Y2SO6 (I-42m)

The starting structure is a guess, made by putting other elements into another crystal's structure, and relaxing or resizing it with learned potentials.

Structure relaxed by HSE06 in the program VASP. Relaxed separately: r2SCAN (VASP), the machine-learned potential MACE-MPA-0 and revTPSS (VASP).

Computing times, on virtual CPUs of a shared Intel Xeon server
Method | k-points | One run
HSE06 (VASP) | 4×4×4 | 8 min on 16 CPUs
r2SCAN (VASP) | 7×7×7 | 3.1 min on 1 CPU
revTPSS (VASP) | 7×7×7 | 4.3 min on 2 CPUs
rMS-RPBEl (VASP) | 7×7×7 | 3.8 min on 1 CPU
HSE12s (VASP) | 4×4×4 | 7.9 min on 16 CPUs
G0W0@r2SCAN (VASP) | 4×4×4 | 15 min on 16 CPUs
evGW@r2SCAN (VASP) | 3×3×3 | 14 min on 16 CPUs
G0W0+BSE (VASP) | 5×5×5 | 12 min on 16 CPUs
MACE-MPA-0 | n/a | under 1 s on 1 CPU
One run is the wall time to compute the 9-atom cell from scratch, at fixed geometry with those k-points, plus any analysis of its bands, orbitals and charges, which differs between methods. Semilocal runs correct the energies, forces and stresses of HSE06 (VASP) for a coarse k-mesh, and a single run's time leaves them out. The time of a method with +BSE in its name includes its semilocal bands and screening, but not the run whose gap it borrows.

A machine-learned potential finds that this structure, once disturbed, distorts and gains at least 47 meV per atom. The formation energy's elemental references include the S8 molecule. The HSE06 k-mesh is coarse, which can put its gap about 0.05 eV off.

The crystal is tetragonal (I-42m). Its primitive cell in extended XYZ format, in Å:
9
Lattice="-3.9993 0 0 0 3.9993 0 1.9996 -1.9996 -7.0836" pbc="T T T"
O 0 2 -3.542
O -2 0 -3.542
O -1.17 1.17 -6.219
O -0.83 3.169 -0.864
O 1.17 -1.17 -6.219
O -3.169 0.83 -0.864
S 0 0 0
Y -2 2 -2.496
Y 0 0 -4.588

Y has 6 O at 2.26 to 2.32 Å; S has 4 O at 1.46 Å.

At 0 K, MACE-MPA-0 finds it unstable, with imaginary vibration in a supercell of 36 atoms (down to 49i cm⁻¹).

Property | HSE06 | r2SCAN | MACE-MPA-0 | revTPSS
Band gap (eV) | 7.08 | 5.93 | n/a | 5.42
Formation energy (eV/atom) | −2.867 | −2.951 | −2.814 | −2.666
Volume per atom (Å³) | 12.59 | 12.65 | 13.03 | 12.78
Bulk modulus (GPa) | n/a | n/a | 125 | n/a
Harmonic-mean electron mass (m_e) | 1.169 | 1.215 | n/a | n/a

In HSE06 the gap is indirect; the valence edge is mainly O p; the conduction edge is mainly Y d. evGW@r2SCAN tends to overestimate gaps. The self-consistent evGW@r2SCAN in the program VASP gives a band gap of 8.42 eV. Excitons were added by the Bethe-Salpeter equation (G0W0+BSE, in VASP), on r2SCAN bands moved rigidly to the gap of G0W0@r2SCAN. In tests, such excitons' binding energies lay 10 to 90% above those of published calculations. The ions are held still. In a polar crystal their screening weakens the real binding, at times severalfold if it is well under 1 eV. The equation's k-mesh and limited bands can put its refractive index 5% off, or 10% near the absorption edge. Too narrow a borrowed gap puts the excitons too low by as much, and an index too high. In G0W0+BSE, the lowest direct exciton's binding energy is 1.17 eV, the lowest bright exciton's energy is 6.56 eV and the mean refractive index at 589 nm is 1.85. The binding energy counts from the smallest direct gap, and that exciton is bright.